Relaxed structures: Al0.1875Ga0.8125As0.5625Sb0.4375/In0.125Al0.3125Ga0.5625As on GaAs(001)

Each layer is strained to the substrate's lattice, and an alloy is one quasirandom cell.

A superlattice of the two layers (Al13As37Ga33In2Sb11), relaxed in r2SCAN:
96
Lattice="7.9917 0 0 0 7.9917 0 0 0 35.4108" pbc="T T T"
Ga 4.074 0.02 0.727
Ga 7.989 3.996 0.735
Al 7.899 7.985 0.687
Ga 3.997 3.977 0.757
Sb 1.983 0.011 2.246
As 6.009 0.023 2.219
As 1.986 3.971 2.17
As 6.004 3.983 2.166
Ga 5.994 5.971 3.581
Ga 6.05 2.037 3.661
Ga 1.926 2.118 3.749
Ga 2.005 5.86 3.675
As 7.966 2.089 5.195
Sb 7.971 5.951 5.244
Sb 4.008 2.058 5.276
Sb 4.022 5.918 5.261
Al 0.001 0.15 6.636
Ga 3.991 7.977 6.786
Ga 7.971 3.907 6.857
Ga 4.009 3.993 6.996
Sb 1.952 0.037 8.346
Sb 6.036 0.029 8.343
As 1.958 3.95 8.351
As 6.03 3.952 8.356
Ga 1.892 5.896 9.821
Ga 6.096 5.88 9.81
Al 2 2.099 9.946
Ga 5.992 2.097 9.918
As 7.978 2.05 11.341
Sb 4.007 5.95 11.347
As 7.977 5.933 11.338
As 4.013 2.068 11.356
Al 7.905 7.99 12.671
Ga 4.093 0.115 12.8
Ga 7.987 3.987 12.841
Ga 4.001 3.903 12.952
Sb 1.967 0.028 14.267
As 6.05 0.04 14.253
As 1.962 3.934 14.317
As 6.032 3.96 14.317
Ga 6.004 6.009 15.649
Ga 2.004 5.895 15.727
Ga 6.104 1.988 15.779
Ga 1.88 2.059 15.874
Sb 4.014 1.995 17.324
Sb 4.022 5.989 17.308
Sb 7.98 5.999 17.312
As 7.966 2.005 17.379
Al 0.008 0.088 18.891
Ga 7.972 3.936 18.877
Ga 4.023 3.994 18.926
Ga 3.993 7.988 18.95
As 2.004 3.986 20.302
As 5.997 3.996 20.332
As 6.012 7.99 20.34
As 1.984 0.01 20.358
Ga 5.978 2.01 21.737
Al 2.004 5.969 21.749
Al 2.026 2.021 21.76
Al 5.993 5.981 21.763
As 7.982 2.083 23.108
As 0.003 5.897 23.145
As 4.019 1.992 23.199
As 3.997 5.997 23.206
Al 4.021 0.01 24.643
Ga 4.015 3.982 24.633
Ga 7.967 3.97 24.637
In 7.97 0.012 24.651
As 1.996 3.908 26.014
As 2.101 0.099 26.106
As 5.989 3.994 26.108
As 5.896 7.983 26.203
Ga 2.015 2.025 27.567
Ga 5.978 2.016 27.576
In 2.009 5.975 27.57
Ga 5.973 5.966 27.588
As 0.004 2 28.987
As 3.993 2.023 29.019
As 4.079 5.976 29.11
As 7.899 5.997 29.075
Ga 7.983 3.98 30.445
Ga 4.015 0.024 30.455
Al 7.975 0.02 30.45
Ga 4.004 3.976 30.487
As 1.996 -0.001 31.862
As 5.997 0.018 31.896
As 1.99 3.997 31.885
As 6.001 3.981 31.881
Al 1.995 1.991 33.292
Ga 5.995 2.014 33.307
Al 2.006 6.002 33.306
Al 5.983 5.98 33.287
As 4 2.006 34.711
As 7.988 2.002 34.715
As 4.008 5.985 34.737
As 7.977 5.984 34.7
